Relaxed structures: Cmcm HfGe2(010) on Pca21 CoAsS(010)

2 cells of HfGe2(010) on 1 of CoAsS(010), with [10-1] along [001]; the film is strained by +5.0% and +3.7% in the plane and −3.2% along its normal. The learned potential PET-MAD placed the film on the substrate, for up to three pairs of terminations. DFT then relaxed up to 6 Å on each side of the interface, with the rest of the substrate held and the rest of the film rigid, and the same atoms of each slab alone.

The interface (16 As, 16 Co, 16 Ge, 8 Hf and 16 S atoms), relaxed in r2SCAN+rVV10:
72
Lattice="5.5386 0 0 0 5.544 0 0 0 48" pbc="T T F"
S 0.743 3.475 6.623
S 3.513 4.838 6.622
Co 2.736 2.874 7.301
Co 5.507 5.437 7.301
As 2.103 0.671 7.811
As 4.87 2.096 7.811
As 2.1 3.445 9.373
As 4.869 4.868 9.374
Co 2.765 0.044 10.073
Co 5.533 2.726 10.073
S 0.677 0.662 10.664
S 3.446 2.109 10.665
S 0.666 3.426 12.115
S 3.435 4.89 12.115
Co 2.772 2.801 12.726
Co 0.003 5.515 12.726
As 2.119 0.664 13.444
As 4.888 2.108 13.444
As 2.119 3.436 14.889
As 4.888 4.88 14.889
Co 2.772 0.029 15.607
Co 0.003 2.743 15.607
S 0.666 0.654 16.218
S 3.435 2.118 16.218
S 0.666 3.426 17.665
S 3.435 4.89 17.665
Co 2.772 2.801 18.276
Co 0.003 5.515 18.276
As 2.119 0.664 18.994
As 4.888 2.108 18.994
As 2.119 3.436 20.439
As 4.888 4.88 20.439
Co 2.772 0.029 21.157
Co 0.003 2.743 21.157
S 0.666 0.654 21.768
S 3.435 2.118 21.768
S 0.679 3.427 23.206
S 3.442 4.886 23.215
Co 2.774 2.805 23.827
Co 0.004 5.506 23.82
As 2.125 0.662 24.525
As 4.899 2.106 24.51
As 4.898 4.841 26.017
As 2.111 3.476 26.075
Co 2.801 0.025 26.718
Co 0.027 2.734 26.671
S 3.555 2.033 27.145
S 0.769 0.727 27.237
Ge 4.013 4.814 28.998
Hf 1.27 4.677 29.139
Hf 4.622 2.052 29.357
Ge 1.788 2.004 29.884
Ge 0.365 0.591 31.427
Ge 3.227 3.628 31.387
Hf 3.184 0.773 32.133
Hf 0.45 3.445 32.146
Ge 4.577 2.125 34.244
Ge 1.808 4.897 34.244
Ge 1.809 2.12 34.258
Ge 4.578 4.892 34.258
Hf 0.421 0.738 36.38
Hf 3.19 3.51 36.38
Ge 3.19 0.738 37
Ge 0.421 3.51 37
Ge 4.573 2.116 38.931
Ge 1.804 4.888 38.931
Hf 1.804 2.117 39.151
Hf 4.573 4.889 39.151
Ge 0.421 0.739 41.368
Ge 3.192 0.746 41.438
Ge 0.422 3.518 41.438
Ge 3.191 3.51 41.368

The strained slab of Cmcm HfGe2(010) alone (16 Ge and 8 Hf atoms), relaxed in r2SCAN+rVV10:
24
Lattice="5.5386 0 0 0 5.544 0 0 0 25.6" pbc="T T F"
Ge 1.841 2.113 6.667
Ge 4.61 4.885 6.669
Hf 4.608 2.111 6.848
Hf 1.839 4.883 6.848
Ge 0.433 0.704 8.847
Ge 3.202 3.476 8.847
Hf 3.204 0.706 9.545
Hf 0.434 3.478 9.544
Ge 1.818 2.087 11.681
Ge 4.586 2.092 11.667
Ge 1.817 4.864 11.667
Ge 4.587 4.859 11.681
Hf 0.43 0.705 13.803
Hf 3.199 3.477 13.803
Ge 3.199 0.705 14.423
Ge 0.429 3.477 14.423
Ge 4.582 2.083 16.354
Ge 1.813 4.855 16.354
Hf 1.813 2.083 16.574
Hf 4.582 4.856 16.574
Ge 0.43 0.705 18.791
Ge 3.2 3.477 18.791
Ge 3.2 0.712 18.861
Ge 0.431 3.484 18.861

The interface (16 As, 16 Co, 16 Ge, 8 Hf and 16 S atoms), relaxed in r2SCAN+rVV10:
72
Lattice="5.5386 0 0 0 5.544 0 0 0 48" pbc="T T F"
S 0.743 3.475 6.636
S 3.513 4.838 6.635
Co 2.736 2.874 7.314
Co 5.507 5.437 7.314
As 2.103 0.671 7.824
As 4.87 2.096 7.824
As 2.1 3.445 9.386
As 4.869 4.868 9.387
Co 2.765 0.044 10.086
Co 5.533 2.726 10.085
S 0.677 0.662 10.677
S 3.446 2.109 10.678
S 0.666 3.426 12.128
S 3.435 4.89 12.128
Co 2.772 2.801 12.739
Co 0.003 5.515 12.739
As 2.119 0.664 13.457
As 4.888 2.108 13.457
As 2.119 3.436 14.902
As 4.888 4.88 14.902
Co 2.772 0.029 15.62
Co 0.003 2.743 15.62
S 0.666 0.654 16.231
S 3.435 2.118 16.231
S 0.666 3.426 17.678
S 3.435 4.89 17.678
Co 2.772 2.801 18.289
Co 0.003 5.515 18.289
As 2.119 0.664 19.007
As 4.888 2.108 19.007
As 2.119 3.436 20.452
As 4.888 4.88 20.452
Co 2.772 0.029 21.17
Co 0.003 2.743 21.17
S 0.666 0.654 21.781
S 3.435 2.118 21.781
S 0.674 3.427 23.224
S 3.443 4.891 23.224
Co 2.772 2.816 23.838
Co 0.004 5.504 23.842
As 2.128 0.676 24.533
As 4.897 2.097 24.531
As 2.104 3.495 26.04
As 4.877 4.833 26.045
Co 2.784 0.085 26.726
Co 0.016 2.692 26.72
S 0.746 0.66 27.241
S 3.518 2.122 27.193
Ge 0.334 2.917 29.141
Ge 3.171 5.299 29.117
Ge 2.862 2.49 29.427
Ge 0.17 5.452 29.42
Hf 4.555 1.521 31.307
Hf 1.801 4.287 31.346
Ge 1.775 1.499 32.011
Ge 4.548 4.278 31.984
Ge 0.374 0.08 33.78
Ge 3.144 2.852 33.78
Hf 3.145 0.082 34.404
Hf 0.376 2.854 34.404
Ge 1.758 1.465 36.539
Ge 4.526 1.47 36.525
Ge 1.757 4.242 36.525
Ge 4.528 4.237 36.539
Hf 0.372 0.08 38.635
Hf 3.141 2.852 38.635
Ge 3.14 0.082 39.317
Ge 0.37 2.854 39.317
Hf 1.757 1.466 41.26
Hf 4.526 4.238 41.26
Ge 4.531 1.466 41.462
Ge 1.762 4.239 41.462

The strained slab of Cmcm HfGe2(010) alone (16 Ge and 8 Hf atoms), relaxed in r2SCAN+rVV10:
24
Lattice="5.5386 0 0 0 5.544 0 0 0 25.6" pbc="T T F"
Ge 0.403 0.143 6.665
Ge 3.167 0.143 6.706
Ge 0.403 2.922 6.706
Ge 3.166 2.922 6.664
Hf 4.554 1.532 8.933
Hf 1.784 4.303 8.939
Ge 1.784 1.532 9.217
Ge 4.554 4.304 9.215
Ge 0.4 0.145 11.184
Ge 3.17 2.917 11.184
Hf 3.171 0.147 11.808
Hf 0.402 2.919 11.808
Ge 1.784 1.53 13.943
Ge 4.552 1.535 13.929
Ge 1.783 4.307 13.929
Ge 4.554 4.302 13.943
Hf 0.398 0.145 16.039
Hf 3.167 2.917 16.039
Ge 3.166 0.147 16.721
Ge 0.396 2.919 16.721
Hf 1.783 1.531 18.664
Hf 4.552 4.303 18.664
Ge 4.557 1.531 18.866
Ge 1.787 4.303 18.866
